Relaxed point defects in Zn2PdO4 (P4122)

Each is one defect in a periodic cell, named by the atoms that it adds and removes. Nearby atoms may have rearranged, and its site needn't be the most stable one. Unless it was free, the lattice is the bulk crystal's, which may come from another functional.

O in place of one Zn atom (O65Pd16Zn31, charge -2), loosely relaxed in r2SCAN:
112
Lattice="6.0241 6.0241 -8.4371 6.0241 -6.0241 -8.4371 -6.0241 6.0241 -8.4371" pbc="T T T"
O 4.512 3.13 -21.202
Pd 3.016 4.503 -21.095
Zn 6.076 4.663 -21.115
O 4.429 5.864 -21.149
O 7.597 3.082 -20.969
O 2.909 4.466 -19.092
Pd 1.508 3.004 -18.984
Pd 7.523 3.001 -18.971
O 6.147 4.44 -18.999
Pd 1.52 9.035 -18.994
O 2.895 1.536 -18.898
O 8.932 1.531 -18.884
O 6.129 1.574 -18.93
O 2.948 7.582 -18.919
Zn 4.524 4.503 -17.932
O 1.548 2.884 -16.971
O 7.576 2.885 -16.969
O 1.57 8.925 -16.988
O 1.577 0.121 -16.894
O 7.608 0.108 -16.91
Pd 3.034 1.495 -16.861
Pd 9.041 1.491 -16.884
O 1.601 6.123 -16.921
O 4.464 6.132 -16.857
Zn 0.027 7.437 -16.895
Pd 3.035 7.518 -16.905
O 4.455 0.1 -16.835
O 10.499 0.122 -16.83
Zn 6.026 1.397 -16.845
O 4.499 2.89 -16.774
Zn 1.534 4.486 -15.799
O 9.123 1.549 -14.877
O 3.173 1.562 -14.905
O 3.148 7.557 -14.894
Zn 10.536 -0.061 -14.782
O 5.914 1.567 -14.786
Pd 4.528 3.006 -14.766
O -0.128 4.461 -14.765
Zn -1.406 6.031 -14.761
Zn 4.624 6.024 -14.773
O -0.087 7.604 -14.816
Pd -1.479 9.028 -14.767
Zn 4.519 0.023 -14.709
O -0.228 1.584 -14.743
O 3.14 4.49 -14.656
O 5.927 4.467 -14.739
O -0.116 10.48 -14.748
O 3.137 -1.585 -14.63
Zn 7.527 1.52 -13.691
Zn 1.543 7.533 -13.722
O 0.262 1.484 -13.431
O 4.501 3.138 -12.759
O -1.607 3.204 -12.792
Zn 6.041 -1.437 -12.661
Zn 0.036 4.538 -12.687
Zn 6.026 4.614 -12.668
O -1.551 5.917 -12.689
O 4.51 5.948 -12.719
Pd 3.051 -1.559 -12.608
O 4.477 -0.152 -12.642
O 7.61 -0.126 -12.632
O 7.568 3.152 -12.558
Pd 3.033 4.552 -12.643
O 1.585 5.929 -12.625
O 7.557 -2.919 -12.546
O 1.664 -0.249 -12.547
O 1.608 3.217 -12.489
Zn -1.333 1.534 -11.769
Zn 4.49 1.513 -11.633
Zn -1.51 7.539 -11.605
O -3.12 4.491 -10.653
O 2.937 -1.603 -10.614
O 6.167 -1.568 -10.572
Zn 1.455 0.029 -10.603
Zn 7.486 0.011 -10.564
O 0.122 4.47 -10.57
O 2.923 4.53 -10.633
O 6.156 4.452 -10.576
Zn 1.41 6.036 -10.566
O 6.146 -4.451 -10.517
O 0.147 1.611 -10.498
O 6.157 1.574 -10.533
Pd 1.528 3.054 -10.538
O 2.925 1.58 -10.427
Zn 4.549 -1.518 -9.485
Zn -1.508 4.512 -9.499
Zn 4.535 4.506 -9.492
Zn 6.045 -4.609 -8.496
O 1.6 0.109 -8.522
Zn 0.016 1.419 -8.472
O 1.568 2.886 -8.506
O 4.51 -3.162 -8.354
O 4.476 0.113 -8.413
Pd 3.029 1.494 -8.436
O -1.539 2.901 -8.354
O 4.501 2.894 -8.332
Zn 1.5 -1.492 -7.402
Zn -4.484 4.529 -7.357
Zn 1.488 4.501 -7.39
Pd 4.476 -2.976 -6.352
O 3.147 1.536 -6.426
O -0.082 1.576 -6.418
Pd -1.473 3.001 -6.345
O -0.13 4.474 -6.305
O 3.081 -1.454 -6.223
O 3.108 4.442 -6.229
Zn 1.508 1.516 -5.285
O -1.448 3.077 -4.353
Pd 2.994 -1.442 -4.225
O 1.551 -0.073 -4.17
Zn -1.495 1.507 -3.187
Zn 1.441 0.002 -2.108

O in place of one Zn atom (O65Pd16Zn31, charge +1, atomic moments summing to 0.9 μB), loosely relaxed in r2SCAN:
112
Lattice="6.0241 6.0241 -8.4371 6.0241 -6.0241 -8.4371 -6.0241 6.0241 -8.4371" pbc="T T T"
O 5.874 4.511 -23.181
Zn 4.64 6.107 -23.077
O 4.466 3.138 -21.194
Zn 6.005 4.616 -21.067
O 4.416 5.904 -21.054
O 7.537 3.15 -20.978
O 2.839 4.404 -19.07
Pd 7.468 3.044 -18.977
O 6.096 4.479 -18.993
Pd 1.528 9.009 -18.994
O 2.876 1.525 -18.856
O 6.111 1.589 -18.94
O 8.86 1.6 -18.906
Pd 1.459 2.98 -18.906
O 2.895 7.534 -18.861
Zn 4.475 4.492 -17.895
O 10.619 0.315 -17.249
O 7.526 2.893 -16.959
O 1.545 8.915 -16.981
O 7.67 0.115 -16.935
Zn 6.041 1.392 -16.856
Pd 3.015 1.478 -16.85
Pd 9.051 1.585 -16.922
O 1.628 2.907 -16.941
O 1.575 6.135 -16.9
Zn 0.013 7.456 -16.855
Pd 3.011 7.512 -16.86
O 4.484 0.103 -16.822
O 4.443 6.132 -16.835
O 4.473 2.877 -16.749
Zn 1.526 4.498 -15.815
Zn 1.508 10.506 -15.778
O 3.151 1.531 -14.852
O 9.197 1.533 -14.916
O 3.127 7.569 -14.854
O 5.929 1.563 -14.787
Pd -1.464 3.025 -14.801
Pd 4.547 3.004 -14.752
Zn -1.416 6.044 -14.76
Zn 4.61 6.015 -14.772
O -0.121 7.634 -14.792
Pd -1.503 9.071 -14.756
Zn 4.621 -0.012 -14.748
O -0.133 1.584 -14.725
O 5.925 4.446 -14.73
O -0.102 4.471 -14.738
O 3.146 4.471 -14.652
O 3.133 -1.553 -14.643
O 9.174 -1.48 -14.649
Zn 1.52 1.528 -13.723
Zn 7.573 1.494 -13.725
Zn 1.502 7.544 -13.701
O -1.518 3.124 -12.784
O 4.472 -2.896 -12.744
O 4.449 -0.128 -12.674
O 4.499 3.135 -12.748
Pd -2.979 4.518 -12.664
Pd 3.024 4.527 -12.658
Zn 0.017 4.602 -12.666
Zn 6.074 4.599 -12.685
O -1.559 5.914 -12.69
O 4.472 5.893 -12.696
Pd 2.996 -1.487 -12.646
Pd 9.007 -1.508 -12.634
Zn 6.023 -1.436 -12.639
O 1.566 -0.104 -12.622
O 7.588 -0.115 -12.598
O 7.613 3.105 -12.561
O 1.595 5.919 -12.613
O 7.529 -2.922 -12.51
O 1.561 3.136 -12.546
Zn 4.338 7.518 -11.691
Zn -1.514 1.545 -11.58
Zn 4.507 1.505 -11.612
Zn -1.531 7.538 -11.603
O -3.063 4.416 -10.663
O 2.907 4.492 -10.652
O 6.123 -1.588 -10.55
O 2.856 -1.516 -10.648
O 0.121 4.458 -10.586
O 6.21 4.452 -10.617
Zn 1.407 0.021 -10.542
Zn 7.415 -0.004 -10.53
O 0.117 1.597 -10.5
O 6.128 1.591 -10.501
Pd 1.498 3.025 -10.543
Zn -4.473 5.954 -10.527
Zn 1.397 6.036 -10.55
O 6.017 -4.546 -10.433
O 2.901 1.563 -10.431
Zn 4.569 4.307 -9.67
Zn 4.482 -1.436 -9.504
Zn -1.483 4.5 -9.463
O 5.746 -4.933 -8.949
O 1.583 0.13 -8.464
O 1.539 2.914 -8.538
O -4.248 6.007 -8.502
O 4.453 0.16 -8.394
Zn 0.002 1.426 -8.425
Pd 3.008 1.519 -8.427
O 4.354 -2.971 -8.323
O -1.54 2.885 -8.312
O 4.476 2.927 -8.323
Zn 1.534 -1.495 -7.374
Zn 1.522 4.528 -7.38
O -0.114 1.567 -6.35
O 3.131 1.574 -6.423
Pd -1.491 3.008 -6.314
O -0.099 4.44 -6.278
O 3.148 -1.527 -6.225
Zn 1.518 1.513 -5.266
O 1.605 -0.107 -4.16

O in place of one Zn atom (O65Pd16Zn31, charge -1, atomic moments summing to 0.9 μB), loosely relaxed in r2SCAN:
112
Lattice="6.0241 6.0241 -8.4371 6.0241 -6.0241 -8.4371 -6.0241 6.0241 -8.4371" pbc="T T T"
O 4.512 3.146 -21.198
O 4.458 5.929 -21.168
Pd 3.029 4.529 -21.09
Zn 6.067 4.648 -21.094
O 7.586 3.09 -20.956
O 2.913 4.491 -19.087
Pd 1.519 3.019 -18.993
Pd 7.523 2.994 -18.959
O 6.136 4.427 -18.983
Pd 1.511 9.038 -18.989
O 8.934 1.531 -18.872
O 2.902 1.551 -18.911
O 6.128 1.57 -18.926
O 2.908 7.564 -18.889
Zn 4.522 4.51 -17.908
O 1.536 2.889 -16.989
O 7.578 2.877 -16.957
O 1.553 8.931 -16.983
O 1.575 0.124 -16.918
O 7.61 0.108 -16.9
Pd 3.028 1.504 -16.874
Pd 9.041 1.488 -16.877
O 1.586 6.126 -16.903
Zn 0.016 7.449 -16.888
Pd 3.019 7.522 -16.878
O 4.444 0.108 -16.826
O 10.491 0.106 -16.837
Zn 6.02 1.397 -16.841
O 4.495 2.892 -16.769
O 4.456 6.143 -16.841
Zn 1.534 4.483 -15.799
O 9.157 1.523 -14.868
O -0.147 1.61 -14.907
O 3.174 1.582 -14.914
O 3.141 7.561 -14.877
Zn 10.5 -0.102 -14.807
O 5.912 1.566 -14.783
Pd 4.536 3.015 -14.768
Zn -1.409 6.032 -14.765
Zn 4.622 6.026 -14.763
O -0.096 7.611 -14.806
Pd -1.489 9.031 -14.762
Zn 4.507 0.031 -14.707
O -0.126 4.449 -14.743
O 3.136 4.489 -14.651
O 5.938 4.474 -14.734
O -0.128 10.493 -14.744
O 3.119 -1.571 -14.623
O 0.68 1.44 -13.902
Zn 7.527 1.509 -13.696
Zn 1.533 7.543 -13.714
O -1.55 3.138 -12.774
O 4.495 3.14 -12.759
Zn 6.024 -1.426 -12.657
Pd -3.003 4.538 -12.653
Zn 0.036 4.579 -12.66
Zn 6.039 4.605 -12.676
O -1.55 5.905 -12.693
O 4.5 5.929 -12.708
O 7.596 -2.885 -12.553
Pd 3.035 -1.55 -12.602
O 4.453 -0.137 -12.643
O 7.611 -0.121 -12.619
O 7.582 3.132 -12.556
Pd 3.029 4.551 -12.639
O 1.593 5.938 -12.613
O 1.633 -0.234 -12.503
O 1.581 3.228 -12.486
Zn -1.462 1.52 -11.615
Zn 4.466 1.519 -11.627
Zn -1.5 7.539 -11.614
Zn 4.514 7.531 -11.63
O -3.104 4.473 -10.657
O 6.171 -4.451 -10.58
O 2.928 -1.603 -10.607
O 6.157 -1.572 -10.578
Zn 1.433 0.012 -10.561
O 0.114 4.472 -10.558
O 2.912 4.515 -10.633
O 6.167 4.463 -10.588
Zn 1.412 6.032 -10.55
Zn 7.442 0.007 -10.544
O 0.126 1.604 -10.495
O 6.139 1.587 -10.527
Pd 1.51 3.048 -10.533
O 2.906 1.574 -10.419
Zn 4.537 -1.51 -9.481
Zn -1.507 4.518 -9.473
Zn 4.54 4.493 -9.51
Zn 6.019 -4.628 -8.605
O 1.594 0.114 -8.494
O 1.556 2.884 -8.506
O 4.466 0.115 -8.401
Zn 0.013 1.432 -8.443
Pd 3.025 1.5 -8.43
O 4.507 -3.154 -8.343
O -1.55 2.9 -8.338
O 4.494 2.899 -8.328
Zn 1.507 -1.503 -7.4
Zn -4.491 4.543 -7.36
Zn 1.463 4.498 -7.382
O 3.148 1.533 -6.42
O -0.091 1.587 -6.381
Pd 4.496 -2.994 -6.344
Pd -1.49 3.011 -6.33
O -0.147 4.482 -6.29
O 3.116 -1.523 -6.221
O 3.087 4.434 -6.22
Zn 1.521 1.519 -5.276
O -1.467 3.095 -4.341
O 1.599 -0.104 -4.187
Zn 1.481 -0.002 -2.125

O in place of one Pd atom (O65Pd15Zn32, charge -2), loosely relaxed in r2SCAN:
112
Lattice="6.0241 6.0241 -8.4371 6.0241 -6.0241 -8.4371 -6.0241 6.0241 -8.4371" pbc="T T T"
Zn 4.63 6.049 -23.231
O 4.504 3.171 -21.245
O 4.46 5.941 -21.154
Zn 6.012 4.622 -21.069
O 7.544 3.127 -20.978
Zn 4.509 7.538 -20.046
O 2.903 4.494 -19.118
Pd 7.486 3.01 -18.968
O 6.11 4.453 -18.999
O 8.897 1.547 -18.875
O 6.089 1.574 -18.949
O 2.892 7.568 -18.886
Zn 4.471 4.422 -17.854
O 1.442 2.928 -17.066
O 7.563 2.885 -16.972
O 1.535 8.903 -16.993
O 7.519 0.161 -16.89
O 10.544 0.161 -16.862
O 3.019 0.711 -16.864
Zn 0.115 1.505 -16.884
Zn 5.868 1.489 -16.882
Pd 9.03 1.502 -16.877
O 1.581 6.136 -16.908
Pd 3.011 7.509 -16.878
O 4.443 6.139 -16.846
O 4.569 2.935 -16.68
Zn 1.555 4.421 -15.897
Zn 7.521 4.512 -15.832
Zn 1.537 10.415 -15.735
O 9.169 1.55 -14.878
O 3.13 7.568 -14.868
O -0.068 1.574 -14.809
O 5.911 1.573 -14.784
Pd -1.467 3.012 -14.785
O -0.087 4.452 -14.754
Zn -1.389 6.03 -14.791
Zn 4.611 6.02 -14.77
O -0.1 7.628 -14.821
O 5.857 -1.518 -14.727
O 9.158 -1.509 -14.699
Zn 4.504 0.083 -14.668
Pd 4.531 3.027 -14.728
O 5.931 4.503 -14.747
O -0.107 10.496 -14.741
O 3.121 -1.553 -14.598
O 3.122 4.494 -14.633
O 3.252 1.577 -14.459
Zn 1.55 1.545 -13.686
Zn 7.539 1.519 -13.733
Zn 1.515 7.538 -13.704
O -1.519 3.126 -12.776
O 4.469 -2.9 -12.742
Pd 9.04 -1.469 -12.683
O 4.506 3.207 -12.682
Zn 0.014 4.618 -12.683
Zn 6.026 4.623 -12.676
O -1.554 5.905 -12.739
O 4.439 5.94 -12.685
O 7.555 -2.828 -12.627
Pd 3 -1.504 -12.603
Zn 6.029 -1.416 -12.638
O 4.459 -0.16 -12.575
O 1.558 -0.12 -12.58
O 7.61 -0.087 -12.628
O 7.582 3.128 -12.569
Pd 3.011 4.556 -12.633
O 1.564 5.939 -12.598
O 1.524 3.17 -12.508
Zn 4.476 1.546 -11.638
Zn -1.55 7.57 -11.644
O -3.23 7.606 -10.819
O -3.11 4.468 -10.717
Pd 7.526 -3.002 -10.582
O 2.868 -1.555 -10.606
O 6.122 -1.53 -10.57
Pd 7.522 3.026 -10.564
O 0.107 4.469 -10.575
O 2.89 4.513 -10.617
O 6.198 4.516 -10.582
O 6.144 -4.457 -10.528
Zn 1.392 0.006 -10.527
Zn 7.433 -0.004 -10.546
O 0.1 1.603 -10.495
O 6.131 1.598 -10.535
Pd 1.488 3.038 -10.523
Zn 1.39 6.047 -10.521
O 2.876 1.564 -10.439
Zn -1.535 4.395 -9.569
Zn 4.527 -1.509 -9.49
Zn 4.556 4.549 -9.513
O 1.582 0.132 -8.468
Zn 6.025 1.415 -8.468
O 1.536 2.915 -8.515
O -4.207 5.902 -8.544
O 4.445 0.132 -8.413
Zn 0 1.413 -8.412
Pd 3.012 1.518 -8.442
O 4.487 2.916 -8.364
O 4.47 -3.132 -8.345
O -1.538 2.879 -8.318
O -1.76 5.929 -8.336
Zn 1.469 4.549 -7.368
O 3.149 1.564 -6.443
Pd 4.536 3.041 -6.356
O 3.154 -1.553 -6.273
O -0.108 1.594 -6.347
Pd -1.497 3.023 -6.308
Zn 1.546 1.543 -5.253
Pd 3.029 -1.501 -4.276
O 1.575 -0.152 -4.291
Zn -1.515 1.517 -3.137
Zn 1.539 0.086 -2.198

O in place of one Pd atom (O65Pd15Zn32, charge -4), loosely relaxed in r2SCAN:
112
Lattice="6.0241 6.0241 -8.4371 6.0241 -6.0241 -8.4371 -6.0241 6.0241 -8.4371" pbc="T T T"
Zn 4.618 6.047 -23.263
O 4.481 3.147 -21.225
O 4.462 5.95 -21.168
Pd 3.027 4.557 -21.109
Zn 6.024 4.633 -21.082
O 7.57 3.124 -21.009
O 2.927 4.517 -19.102
O 2.878 1.614 -18.976
O 6.126 1.594 -19.009
Pd 1.526 3.038 -18.983
Pd 7.504 3.024 -18.999
O 6.129 4.469 -19.038
O 8.899 1.551 -18.892
O 2.909 7.577 -18.89
Zn 4.502 4.433 -17.868
O 7.529 2.909 -17.004
O 1.396 2.985 -17.037
O 1.558 8.897 -16.976
O 7.571 0.16 -16.929
O 10.452 0.172 -16.866
Zn 5.814 1.46 -16.939
Pd 9.001 1.522 -16.89
Zn 0.054 1.556 -16.892
O 1.577 6.149 -16.914
O 4.47 6.141 -16.862
Pd 3.03 7.505 -16.882
O 4.609 2.988 -16.664
Zn 1.563 4.46 -15.872
Zn 7.525 4.521 -15.86
O 1.95 0.281 -15.826
Zn 1.507 10.374 -15.68
Zn 4.402 0.05 -14.965
O 9.144 1.575 -14.886
O 3.145 7.545 -14.875
O -0.165 1.622 -14.801
O 5.955 1.606 -14.781
O -0.107 4.475 -14.752
Zn -1.405 6.043 -14.782
Zn 4.628 6.02 -14.782
O -0.102 7.627 -14.818
O 9.139 -1.523 -14.691
Pd 4.602 3.052 -14.713
O 5.985 4.548 -14.72
O -0.152 10.468 -14.689
O 3.152 4.51 -14.648
O 3.378 1.608 -14.38
Zn 1.568 1.444 -13.946
Zn 7.538 1.543 -13.723
Zn 1.528 7.53 -13.713
O -1.542 3.143 -12.782
O 4.502 -2.922 -12.745
Zn 6.057 -1.394 -12.68
O 4.56 3.242 -12.677
Pd 3.031 4.549 -12.654
Pd -2.994 4.557 -12.669
Zn 0.033 4.594 -12.708
O -1.547 5.929 -12.716
O 4.444 5.96 -12.685
O 7.603 -2.859 -12.588
Pd 3.041 -1.515 -12.639
O 4.487 -0.175 -12.648
O 1.596 -0.125 -12.639
O 7.636 -0.071 -12.623
O 1.576 3.121 -12.584
O 7.595 3.154 -12.552
Zn 6.059 4.692 -12.644
O 1.574 5.925 -12.623
Zn 4.489 1.527 -11.738
Zn -1.506 1.528 -11.629
Zn -1.586 7.563 -11.59
O 0.135 4.417 -10.66
O -3.087 4.473 -10.659
O 6.164 -4.423 -10.552
O 2.896 -1.538 -10.632
O 6.138 -1.522 -10.614
Zn 1.44 0.019 -10.595
Zn 7.441 0.012 -10.552
Pd 1.52 3.014 -10.594
Pd 7.53 3.036 -10.556
O 2.908 4.499 -10.646
O 6.19 4.505 -10.607
O 0.125 1.583 -10.545
O 2.929 1.553 -10.47
O 6.13 1.604 -10.55
Zn 1.37 6.027 -10.529
Zn -4.391 6.136 -10.471
Zn 4.552 -1.49 -9.521
Zn -1.46 4.448 -9.51
Zn 4.576 4.573 -9.51
O 1.555 2.917 -8.568
O -4.937 5.845 -8.564
O 1.604 0.127 -8.525
Zn 0.029 1.415 -8.452
Zn 6.027 1.434 -8.475
Pd 3.027 1.518 -8.469
O 4.439 -3.085 -8.352
O 4.463 0.136 -8.42
O 4.494 2.928 -8.355
O -1.289 5.908 -8.413
O -1.51 2.844 -8.328
Zn 1.438 4.569 -7.415
O 3.132 1.55 -6.464
Pd 4.509 -2.974 -6.352
O -0.048 1.54 -6.373
Pd -1.443 2.98 -6.31
Pd 4.515 3.026 -6.34
O 3.114 -1.491 -6.243
O -2.843 4.382 -6.182
O -0.098 4.429 -6.246
Zn 1.553 1.537 -5.249
O 1.615 -0.084 -4.174
Zn -1.497 1.524 -3.128

O in place of one Pd atom (O65Pd15Zn32, charge -1, atomic moments summing to 0.9 μB), loosely relaxed in r2SCAN:
112
Lattice="6.0241 6.0241 -8.4371 6.0241 -6.0241 -8.4371 -6.0241 6.0241 -8.4371" pbc="T T T"
Zn 4.614 6.047 -23.221
O 4.498 3.161 -21.231
Zn 6.012 4.627 -21.064
O 4.453 5.935 -21.148
O 7.554 3.136 -20.98
O 2.905 4.486 -19.106
O 6.102 1.573 -18.95
Pd 7.501 3.014 -18.971
O 6.123 4.457 -19.004
O 8.908 1.55 -18.875
O 2.897 7.573 -18.883
Zn 4.48 4.452 -17.865
O 1.429 2.937 -17.046
O 7.578 2.894 -16.976
O 1.538 8.91 -16.993
O 7.531 0.155 -16.898
O 10.54 0.154 -16.854
O 3.008 0.735 -16.87
Zn 0.103 1.504 -16.867
Zn 5.909 1.498 -16.889
Pd 9.035 1.506 -16.875
O 1.585 6.144 -16.911
Pd 3.013 7.518 -16.874
O 4.442 6.146 -16.841
O 4.592 2.942 -16.705
Zn 1.546 4.447 -15.887
Zn 7.518 4.513 -15.829
Zn 1.536 10.391 -15.715
O 9.163 1.552 -14.876
O 3.127 7.573 -14.867
O -0.078 1.574 -14.804
O 5.902 1.563 -14.805
Pd -1.477 3.015 -14.781
Pd 4.519 3.016 -14.757
Zn -1.398 6.033 -14.784
Zn 4.607 6.018 -14.767
O -0.101 7.627 -14.815
O 5.858 -1.521 -14.733
O 9.152 -1.519 -14.686
Zn 4.541 0.07 -14.657
O -0.098 4.457 -14.747
O 5.917 4.477 -14.736
O -0.11 10.498 -14.731
O 3.131 -1.537 -14.609
O 3.215 1.562 -14.625
O 3.121 4.487 -14.645
Zn 1.55 1.544 -13.693
Zn 7.534 1.518 -13.735
Zn 1.514 7.536 -13.697
O -1.528 3.136 -12.772
O 4.478 -2.895 -12.745
Pd 9.039 -1.478 -12.673
O 4.485 3.173 -12.706
Zn 0.012 4.626 -12.685
Zn 6.016 4.602 -12.678
O -1.569 5.914 -12.723
O 4.442 5.931 -12.684
O 7.569 -2.854 -12.607
Pd 3.007 -1.499 -12.613
Zn 6.037 -1.425 -12.638
O 1.571 -0.11 -12.591
O 4.457 -0.132 -12.595
O 7.608 -0.093 -12.629
O 7.574 3.129 -12.568
Pd 3.011 4.545 -12.64
O 1.572 5.933 -12.602
O 1.528 3.159 -12.521
Zn -1.513 1.513 -11.615
Zn 4.493 1.55 -11.594
Zn -1.551 7.569 -11.623
O -3.126 4.485 -10.707
O -3.21 7.587 -10.683
Pd 7.531 -3.01 -10.557
O 2.878 -1.55 -10.619
O 6.135 -1.548 -10.579
Pd 7.528 3.026 -10.566
O 0.111 4.472 -10.582
O 2.897 4.503 -10.628
O 6.193 4.506 -10.58
O 6.147 -4.462 -10.51
Zn 1.401 0.008 -10.53
Zn 7.443 -0.006 -10.547
O 0.103 1.602 -10.499
O 6.144 1.596 -10.522
Pd 1.492 3.035 -10.529
Zn 1.411 6.045 -10.53
O 2.876 1.561 -10.436
Zn -1.535 4.37 -9.596
Zn 4.533 -1.511 -9.491
Zn 4.55 4.545 -9.508
O 1.582 0.131 -8.465
Zn 6.025 1.414 -8.46
O 1.538 2.914 -8.522
O -4.19 5.951 -8.506
O 4.444 0.13 -8.414
Zn 0.002 1.417 -8.416
Pd 3.013 1.52 -8.438
O 4.489 2.915 -8.356
O -1.818 5.961 -8.381
O 4.467 -3.127 -8.339
O -1.537 2.887 -8.32
Zn 1.476 4.545 -7.371
O -0.119 1.595 -6.354
O 3.15 1.562 -6.442
O 3.147 -1.548 -6.26
Pd -1.502 3.025 -6.312
Pd 4.533 3.036 -6.349
Zn 1.533 1.549 -5.285
Pd 3.02 -1.499 -4.265
O 1.571 -0.132 -4.282
Zn -1.51 1.517 -3.141
Zn 1.488 0.071 -2.222

O in place of one Pd atom (O65Pd15Zn32, charge -3, atomic moments summing to 0.9 μB), loosely relaxed in r2SCAN:
112
Lattice="6.0241 6.0241 -8.4371 6.0241 -6.0241 -8.4371 -6.0241 6.0241 -8.4371" pbc="T T T"
Zn 4.609 6.057 -23.253
O 4.483 3.154 -21.226
O 4.462 5.952 -21.167
Zn 6.023 4.636 -21.087
O 7.583 3.13 -21.01
O 2.917 4.519 -19.109
O 2.871 1.62 -18.971
O 6.135 1.592 -19.024
Pd 1.515 3.04 -18.988
Pd 7.511 3.022 -19.002
O 6.137 4.469 -19.049
Pd 1.516 9.064 -18.989
O 8.907 1.552 -18.891
O 2.912 7.577 -18.888
Zn 4.503 4.456 -17.897
Zn 5.804 1.441 -16.97
O 7.53 2.897 -17.007
O 1.382 2.994 -17.041
O 1.561 8.891 -16.979
O 7.567 0.154 -16.932
O 10.469 0.175 -16.863
Pd 9 1.521 -16.889
O 1.584 6.149 -16.915
O 4.474 6.141 -16.86
Pd 3.038 7.501 -16.88
O 4.644 3.009 -16.701
Zn 1.551 4.465 -15.872
Zn 7.52 4.505 -15.852
O 1.939 0.247 -15.745
Zn 1.514 10.299 -15.663
Zn 4.477 0.028 -14.941
O 9.133 1.58 -14.885
O 3.151 7.544 -14.872
O -0.158 1.626 -14.797
O 5.926 1.59 -14.795
Pd 4.582 3.044 -14.762
Zn -1.406 6.043 -14.771
Zn 4.637 6.013 -14.782
O -0.097 7.63 -14.815
O 9.148 -1.52 -14.693
O -0.11 4.474 -14.737
O 3.148 4.508 -14.661
O 5.971 4.508 -14.703
O -0.144 10.476 -14.704
O 3.287 1.626 -14.609
Zn 1.543 1.502 -13.827
Zn 7.516 1.544 -13.732
Zn 1.531 7.527 -13.707
O -1.54 3.144 -12.776
O 4.507 -2.914 -12.742
Pd 9.048 -1.464 -12.676
Zn 6.047 -1.381 -12.678
O 4.466 -0.124 -12.712
O 4.526 3.19 -12.711
Pd 3.032 4.542 -12.662
Pd -2.998 4.552 -12.666
Zn 0.022 4.609 -12.69
O -1.558 5.933 -12.709
O 4.451 5.941 -12.687
O 7.601 -2.856 -12.591
Pd 3.044 -1.506 -12.647
O 1.599 -0.119 -12.644
O 7.628 -0.069 -12.63
O 1.574 3.124 -12.576
Zn 6.047 4.66 -12.633
O 1.583 5.921 -12.622
O 7.589 3.15 -12.546
Zn 4.519 1.521 -11.672
Zn -1.504 1.527 -11.625
Zn -1.589 7.573 -11.587
O -3.085 4.476 -10.655
O 2.918 4.489 -10.653
O 2.9 -1.53 -10.643
O 6.126 -1.515 -10.626
Zn 1.44 0.01 -10.581
Zn 7.447 0.009 -10.552
Pd 1.526 3.01 -10.583
O 0.146 4.417 -10.649
O 6.209 4.525 -10.576
O 6.168 -4.438 -10.548
O 2.93 1.542 -10.459
O 0.132 1.579 -10.543
O 6.144 1.606 -10.533
Zn 1.389 6.027 -10.536
Zn -4.389 6.14 -10.518
Zn 4.549 -1.487 -9.518
Zn -1.446 4.451 -9.5
Zn 4.565 4.569 -9.505
O 1.559 2.913 -8.566
Zn 6.041 -4.431 -8.464
O 1.603 0.12 -8.507
Zn 0.033 1.413 -8.45
Zn 6.03 1.42 -8.465
Pd 3.029 1.512 -8.459
O -4.826 5.941 -8.505
O 4.462 0.132 -8.409
O 4.496 2.923 -8.354
O -1.366 5.936 -8.422
O 4.421 -3.075 -8.344
O -1.504 2.843 -8.322
Zn 1.458 4.561 -7.415
O 3.138 1.555 -6.456
O -0.052 1.543 -6.367
Pd 4.508 -2.975 -6.343
Pd -1.441 2.974 -6.308
Pd 4.52 3.029 -6.339
O -0.094 4.427 -6.253
O 3.114 -1.501 -6.238
O -2.839 4.378 -6.188
Zn 1.556 1.54 -5.247
O 1.603 -0.096 -4.189
Zn -1.494 1.516 -3.136
